Relaxed structures: F-43m CdTe(110) on R3m Ga3PO7(11-20)

3 cells of CdTe(110) on 3 of Ga3PO7(11-20), with [001] along [0001]; the film is strained by +3.2% and −1.3% in the plane and −1.2% along its normal. The learned potential PET-MAD placed the film on the substrate, for up to three pairs of terminations. DFT then relaxed up to 6 Å on each side of the interface, with the rest of the substrate held and the rest of the film rigid, and the same atoms of each slab alone.

The interface (30 Cd, 45 Ga, 105 O, 15 P and 30 Te atoms), relaxed in r2SCAN+rVV10:
225
Lattice="2.9771 6.041 0 -12.2581 6.041 0 0 0 56" pbc="T T F"
O -6.912 5.592 7.273
O -1.834 5.592 7.273
O -9.013 11.633 7.273
O -2.55 2.172 7.593
O -9.729 8.213 7.593
O -4.651 8.213 7.593
Ga -0.999 0.81 7.749
Ga -8.178 6.851 7.749
Ga -3.1 6.851 7.749
O -4.5 3.773 8.04
O 0.578 3.773 8.04
O -6.602 9.814 8.04
P -3.646 2.618 8.602
Ga -5.679 5.201 8.601
Ga -0.601 5.201 8.601
P -10.825 8.659 8.602
P -5.747 8.659 8.602
Ga -7.78 11.242 8.601
O 0.347 1.507 8.895
O -6.832 7.548 8.895
O -1.754 7.548 8.895
O -9.196 6.177 9.115
O -4.117 6.177 9.115
O 0.961 6.177 9.115
O -3.069 2.864 9.996
O -10.249 8.905 9.996
O -5.17 8.905 9.996
O -6.615 5.067 10.285
O -1.537 5.067 10.285
O -8.716 11.108 10.285
Ga -7.94 6.41 10.507
Ga -2.862 6.41 10.507
Ga 2.216 6.41 10.507
Ga -6.938 3.46 11.273
Ga -1.86 3.46 11.273
Ga -9.039 9.501 11.273
O -0.625 2.02 11.367
O -7.805 8.061 11.367
O -2.726 8.061 11.367
O -9.081 5.498 11.634
O -4.002 5.498 11.634
O 1.076 5.498 11.634
Ga -4.533 2.241 12.839
Ga 0.545 2.241 12.839
O -2.912 3.157 12.839
O -5.603 4.089 12.839
O -0.524 4.089 12.839
P -9.985 5.502 12.839
P -4.906 5.502 12.839
P 0.172 5.502 12.839
O -11.116 6.506 12.839
O -6.038 6.506 12.839
O -0.959 6.506 12.839
Ga -6.634 8.282 12.839
O -10.092 9.198 12.839
O -5.013 9.198 12.839
O -7.704 10.13 12.839
O -9.153 5.539 14.102
O -4.075 5.539 14.102
O 1.004 5.539 14.102
O -0.585 2.01 14.337
O -7.764 8.051 14.337
O -2.686 8.051 14.337
Ga -6.923 3.419 14.377
Ga -1.845 3.419 14.377
Ga -9.024 9.46 14.377
Ga -0.794 0.398 15.246
Ga -7.974 6.439 15.246
Ga -2.895 6.439 15.246
O -6.714 5.03 15.286
O -1.635 5.03 15.286
O -8.815 11.071 15.286
O -3.024 2.518 15.521
O -10.204 8.559 15.521
O -5.126 8.559 15.521
O 0.526 1.068 16.784
P -3.856 2.481 16.784
P 1.223 2.481 16.784
O -4.987 3.486 16.784
O 0.091 3.486 16.784
Ga -10.662 5.261 16.784
Ga -5.584 5.261 16.784
Ga -0.505 5.261 16.784
O -9.041 6.177 16.784
O -3.963 6.177 16.784
O 1.116 6.177 16.784
O -6.653 7.109 16.784
O -1.575 7.109 16.784
P -5.957 8.522 16.784
O -7.088 9.527 16.784
O -3.024 2.518 18.047
O -10.204 8.559 18.047
O -5.126 8.559 18.047
Ga -0.794 0.398 18.322
O -6.714 5.03 18.282
O -1.635 5.03 18.282
Ga -7.974 6.439 18.322
Ga -2.895 6.439 18.322
O -8.815 11.071 18.282
O -0.585 2.01 19.231
Ga -6.923 3.419 19.191
Ga -1.845 3.419 19.191
O -7.764 8.051 19.231
O -2.686 8.051 19.231
Ga -9.024 9.46 19.191
O -9.153 5.539 19.466
O -4.075 5.539 19.466
O 1.004 5.539 19.466
Ga -4.533 2.241 20.729
Ga 0.545 2.241 20.729
O -2.912 3.157 20.729
O -5.603 4.089 20.729
O -0.524 4.089 20.729
P -9.985 5.502 20.729
P -4.906 5.502 20.729
P 0.172 5.502 20.729
O -11.116 6.506 20.729
O -6.038 6.506 20.729
O -0.959 6.506 20.729
Ga -6.634 8.282 20.729
O -10.092 9.198 20.729
O -5.013 9.198 20.729
O -7.704 10.13 20.729
O -9.164 5.517 22.01
O -4.076 5.55 22.012
O 0.976 5.541 22.004
O -7.869 7.939 22.147
O -0.537 2.037 22.235
Ga -1.815 3.426 22.23
O -2.678 8.051 22.224
Ga -9.054 9.394 22.317
Ga -3.945 9.45 22.251
Ga -0.848 0.429 23.122
Ga -2.878 6.458 23.134
O -8.904 11.08 23.116
O -2.941 2.334 23.226
O -6.717 4.949 23.248
Ga -7.982 6.375 23.199
O -5.225 8.48 23.193
O -1.682 4.987 23.271
O -10.215 8.579 23.582
O -7.345 9.356 24.303
P -6.104 8.492 24.435
O -4.652 3.68 24.513
P -3.648 2.554 24.557
O -6.63 7.051 24.581
O -1.534 7.259 24.649
Ga -7.79 11.137 24.606
O 0.386 1.068 24.667
Ga -5.497 5.355 24.662
O -9.02 5.764 24.722
O 1.057 6.014 24.671
Ga -0.578 5.143 24.785
O -3.899 6.354 24.759
P -11.043 8.453 24.852
O 0.11 3.454 25.008
O -2.687 2.598 25.705
O -5.28 8.939 25.657
Ga -8.149 4.738 26.018
Ga 2.25 6.136 26.062
Ga -2.661 6.781 26.105
O -10.217 8.33 26.109
O -8.587 11.098 26.241
O -6.376 5.072 26.259
O -1.594 5.295 26.357
Cd -2.188 3.563 27.573
Cd -10.525 7.209 27.91
Te -2.123 8.375 28.095
Te -1.085 1.034 28.386
Te -9.034 4.929 28.45
Cd -6.196 4.902 28.432
Te -1.625 4.565 30.235
Te -9.788 8.716 30.282
Cd 1.146 5.13 30.374
Te -5.558 6.717 30.398
Cd -7.05 9.126 30.365
Cd -2.78 7.063 30.465
Te -1.021 0.647 32.602
Te -5.107 2.661 32.602
Cd -2.32 3.164 32.602
Te -9.193 4.674 32.602
Cd -6.406 5.178 32.602
Cd -10.492 7.191 32.602
Te -1.575 4.674 34.883
Cd 1.212 5.178 34.883
Te -5.661 6.688 34.883
Cd -2.874 7.191 34.883
Te -9.747 8.702 34.883
Cd -6.96 9.205 34.883
Te -1.021 0.647 37.163
Te -5.107 2.661 37.163
Cd -2.32 3.164 37.163
Te -9.193 4.674 37.163
Cd -6.406 5.178 37.163
Cd -10.492 7.191 37.163
Te -1.575 4.674 39.443
Cd 1.212 5.178 39.443
Te -5.661 6.688 39.443
Cd -2.874 7.191 39.443
Te -9.747 8.702 39.443
Cd -6.96 9.205 39.443
Te -1.021 0.647 41.723
Te -5.107 2.661 41.723
Cd -2.32 3.164 41.723
Te -9.193 4.674 41.723
Cd -6.406 5.178 41.723
Cd -10.492 7.191 41.723
Te -1.575 4.674 44.004
Cd 1.212 5.178 44.004
Te -5.661 6.688 44.004
Cd -2.874 7.191 44.004
Te -9.747 8.702 44.004
Cd -6.96 9.205 44.004
Te -1.003 0.687 46.245
Te -5.089 2.701 46.245
Te -9.175 4.714 46.245
Cd -2.295 3.214 46.36
Cd -6.381 5.228 46.36
Cd -10.467 7.241 46.36
Cd 1.002 4.75 47.928
Cd -3.084 6.763 47.928
Cd -7.171 8.777 47.928
Te -1.639 4.548 48.739
Te -5.725 6.562 48.739
Te -9.811 8.575 48.739

The strained slab of F-43m CdTe(110) alone (30 Cd and 30 Te atoms), relaxed in r2SCAN+rVV10:
60
Lattice="2.9771 6.041 0 -12.2581 6.041 0 0 0 34.56" pbc="T T F"
Te 1.884 6.558 6.844
Te -2.205 8.56 6.845
Te -6.289 10.576 6.846
Cd -2.546 2.731 7.657
Cd -6.627 4.74 7.654
Cd -10.711 6.755 7.655
Cd 1.227 5.223 9.219
Cd -2.861 7.235 9.226
Cd -6.947 9.249 9.226
Te -1.568 4.708 9.342
Te -5.656 6.72 9.341
Te -9.74 8.734 9.341
Te -1.027 0.641 11.579
Te -5.113 2.654 11.579
Cd -2.326 3.158 11.579
Te -9.199 4.668 11.579
Cd -6.412 5.171 11.579
Cd -10.498 7.185 11.579
Te -1.582 4.668 13.859
Cd 1.206 5.171 13.859
Te -5.668 6.682 13.859
Cd -2.88 7.185 13.859
Te -9.754 8.695 13.859
Cd -6.966 9.199 13.859
Te -1.027 0.641 16.14
Te -5.113 2.654 16.14
Cd -2.326 3.158 16.14
Te -9.199 4.668 16.14
Cd -6.412 5.171 16.14
Cd -10.498 7.185 16.14
Te -1.582 4.668 18.42
Cd 1.206 5.171 18.42
Te -5.668 6.682 18.42
Cd -2.88 7.185 18.42
Te -9.754 8.695 18.42
Cd -6.966 9.199 18.42
Te -1.027 0.641 20.7
Te -5.113 2.654 20.7
Cd -2.326 3.158 20.7
Te -9.199 4.668 20.7
Cd -6.412 5.171 20.7
Cd -10.498 7.185 20.7
Te -1.582 4.668 22.98
Cd 1.206 5.171 22.98
Te -5.668 6.682 22.98
Cd -2.88 7.185 22.98
Te -9.754 8.695 22.98
Cd -6.966 9.199 22.98
Te -1.009 0.68 25.222
Te -5.095 2.694 25.222
Te -9.181 4.708 25.222
Cd -2.301 3.207 25.337
Cd -6.387 5.221 25.337
Cd -10.473 7.235 25.337
Cd 0.995 4.743 26.905
Cd -3.091 6.757 26.905
Cd -7.177 8.771 26.905
Te -1.645 4.541 27.716
Te -5.731 6.555 27.716
Te -9.817 8.569 27.716

The interface (30 Cd, 45 Ga, 105 O, 15 P and 30 Te atoms), relaxed in r2SCAN+rVV10:
225
Lattice="2.9771 6.041 0 -12.2581 6.041 0 0 0 56" pbc="T T F"
O -6.215 5.158 7.247
O -1.137 5.158 7.247
O -8.316 11.199 7.247
O -3.241 2.683 7.591
O -10.421 8.724 7.591
O -5.342 8.724 7.591
Ga -6.81 3.605 7.652
Ga -1.731 3.605 7.652
Ga -8.911 9.646 7.652
O -5.353 3.301 8.841
O -0.274 3.301 8.841
O -7.454 9.342 8.841
P -4.025 2.513 8.941
P 1.054 2.513 8.941
Ga -10.577 5.542 8.943
Ga -5.498 5.542 8.943
Ga -0.42 5.542 8.943
P -6.126 8.554 8.941
O -8.943 6.174 8.968
O -3.864 6.174 8.968
O 1.214 6.174 8.968
O -11.637 7.12 9.068
O -6.559 7.12 9.068
O -1.481 7.12 9.068
O -3.169 2.976 10.084
O -10.349 9.017 10.084
O -5.271 9.017 10.084
O -6.618 5.052 10.433
O -1.54 5.052 10.433
O -8.719 11.093 10.433
Ga -7.96 6.404 10.457
Ga -2.882 6.404 10.457
Ga 2.196 6.404 10.457
O -0.617 2.017 11.391
Ga -6.904 3.471 11.368
Ga -1.825 3.471 11.368
O -7.797 8.058 11.391
O -2.719 8.058 11.391
Ga -9.005 9.512 11.368
O -9.111 5.531 11.664
O -4.033 5.531 11.664
O 1.045 5.531 11.664
Ga -4.533 2.241 12.893
Ga 0.545 2.241 12.893
O -2.912 3.157 12.893
O -5.603 4.089 12.893
O -0.524 4.089 12.893
P -9.985 5.502 12.893
P -4.906 5.502 12.893
P 0.172 5.502 12.893
O -11.116 6.506 12.893
O -6.038 6.506 12.893
O -0.959 6.506 12.893
Ga -6.634 8.282 12.893
O -10.092 9.198 12.893
O -5.013 9.198 12.893
O -7.704 10.13 12.893
O -9.153 5.539 14.156
O -4.075 5.539 14.156
O 1.004 5.539 14.156
O -0.585 2.01 14.391
Ga -6.923 3.419 14.431
Ga -1.845 3.419 14.431
O -7.764 8.051 14.391
O -2.686 8.051 14.391
Ga -9.024 9.46 14.431
Ga -0.794 0.398 15.3
O -6.714 5.03 15.34
O -1.635 5.03 15.34
Ga -7.974 6.439 15.3
Ga -2.895 6.439 15.3
O -8.815 11.071 15.34
O -3.024 2.518 15.575
O -10.204 8.559 15.575
O -5.126 8.559 15.575
O 0.526 1.068 16.838
P -3.856 2.481 16.838
P 1.223 2.481 16.838
O -4.987 3.486 16.838
O 0.091 3.486 16.838
Ga -10.662 5.261 16.838
Ga -5.584 5.261 16.838
Ga -0.505 5.261 16.838
O -9.041 6.177 16.838
O -3.963 6.177 16.838
O 1.116 6.177 16.838
O -6.653 7.109 16.838
O -1.575 7.109 16.838
P -5.957 8.522 16.838
O -7.088 9.527 16.838
O -3.024 2.518 18.101
O -10.204 8.559 18.101
O -5.126 8.559 18.101
O -6.714 5.03 18.336
O -1.635 5.03 18.336
O -8.815 11.071 18.336
Ga -0.794 0.398 18.376
Ga -7.974 6.439 18.376
Ga -2.895 6.439 18.376
Ga -6.923 3.419 19.245
Ga -1.845 3.419 19.245
Ga -9.024 9.46 19.245
O -0.585 2.01 19.285
O -7.764 8.051 19.285
O -2.686 8.051 19.285
O -9.153 5.539 19.52
O -4.075 5.539 19.52
O 1.004 5.539 19.52
Ga -4.533 2.241 20.783
Ga 0.545 2.241 20.783
O -2.912 3.157 20.783
O -5.603 4.089 20.783
O -0.524 4.089 20.783
P -9.985 5.502 20.783
P -4.906 5.502 20.783
P 0.172 5.502 20.783
O -11.116 6.506 20.783
O -6.038 6.506 20.783
O -0.959 6.506 20.783
Ga -6.634 8.282 20.783
O -10.092 9.198 20.783
O -5.013 9.198 20.783
O -7.704 10.13 20.783
O -9.12 5.527 22.024
O -4.044 5.536 22.021
O 1.024 5.543 22.032
O -0.617 2.021 22.288
Ga -6.923 3.449 22.31
Ga -1.818 3.478 22.285
O -7.801 8.034 22.286
O -2.692 8.07 22.325
Ga -9.002 9.496 22.302
Ga -0.796 0.408 23.239
O -1.593 5.093 23.181
O -8.779 11.108 23.227
O -6.681 5.004 23.298
Ga -7.981 6.413 23.257
Ga -2.942 6.437 23.251
O -5.334 8.775 23.392
O -10.402 8.868 23.394
O -3.074 2.91 23.572
Ga -0.415 5.447 24.567
P 1.17 2.534 24.691
Ga -10.616 5.468 24.657
O -9.022 6.221 24.713
O -3.966 6.193 24.718
O 1.175 6.209 24.714
O -1.432 7.137 24.698
P -6.082 8.536 24.671
P -3.837 2.497 24.779
O -0.145 3.384 24.839
Ga -5.569 5.403 24.776
O -6.579 7.096 24.778
O -11.63 7.153 24.752
O -7.418 9.366 24.754
O -5.126 3.344 24.982
O -10.215 8.87 25.922
O -5.3 8.957 25.914
O -2.954 2.617 26.097
O -1.093 5.203 26.314
Ga -1.234 3.416 26.449
Ga -3.527 9.106 26.379
Ga -8.476 9.343 26.357
O -8.236 11.135 26.428
O -6.311 4.865 26.454
Cd -0.602 6.848 27.556
Cd -10.87 6.664 27.819
Te -3.531 6.882 27.759
Cd -6.258 6.082 28.157
Te -8.279 7.886 28.441
Te -0.239 2.78 28.677
Te -7.204 4.016 30.192
Cd 0.986 4.931 30.192
Te -0.316 7.475 30.311
Te -8.525 11.612 30.43
Cd -3.122 7.436 30.493
Cd -6.935 9.365 30.556
Cd -2.511 3.163 32.614
Te 0.276 3.666 32.614
Cd -6.597 5.176 32.614
Te -3.81 5.68 32.614
Cd -10.683 7.19 32.614
Te -7.896 7.693 32.614
Te -3.255 1.652 34.895
Te -7.341 3.666 34.895
Cd 1.021 5.176 34.895
Te -11.427 5.68 34.895
Cd -3.065 7.19 34.895
Cd -7.152 9.204 34.895
Cd -2.511 3.163 37.175
Te 0.276 3.666 37.175
Cd -6.597 5.176 37.175
Te -3.81 5.68 37.175
Cd -10.683 7.19 37.175
Te -7.896 7.693 37.175
Te -3.255 1.652 39.455
Te -7.341 3.666 39.455
Cd 1.021 5.176 39.455
Te -11.427 5.68 39.455
Cd -3.065 7.19 39.455
Cd -7.152 9.204 39.455
Cd -2.511 3.163 41.736
Te 0.276 3.666 41.736
Cd -6.597 5.176 41.736
Te -3.81 5.68 41.736
Cd -10.683 7.19 41.736
Te -7.896 7.693 41.736
Te -3.255 1.652 44.016
Te -7.341 3.666 44.016
Cd 1.021 5.176 44.016
Te -11.427 5.68 44.016
Cd -3.065 7.19 44.016
Cd -7.152 9.204 44.016
Te 0.256 3.628 46.257
Te -3.83 5.641 46.257
Te -7.916 7.655 46.257
Cd -2.535 3.113 46.372
Cd -6.621 5.126 46.372
Cd -10.707 7.14 46.372
Cd 1.232 5.604 47.941
Cd -2.854 7.618 47.941
Cd -6.94 9.631 47.941
Te -3.194 1.78 48.752
Te -7.28 3.793 48.752
Te -11.366 5.807 48.752
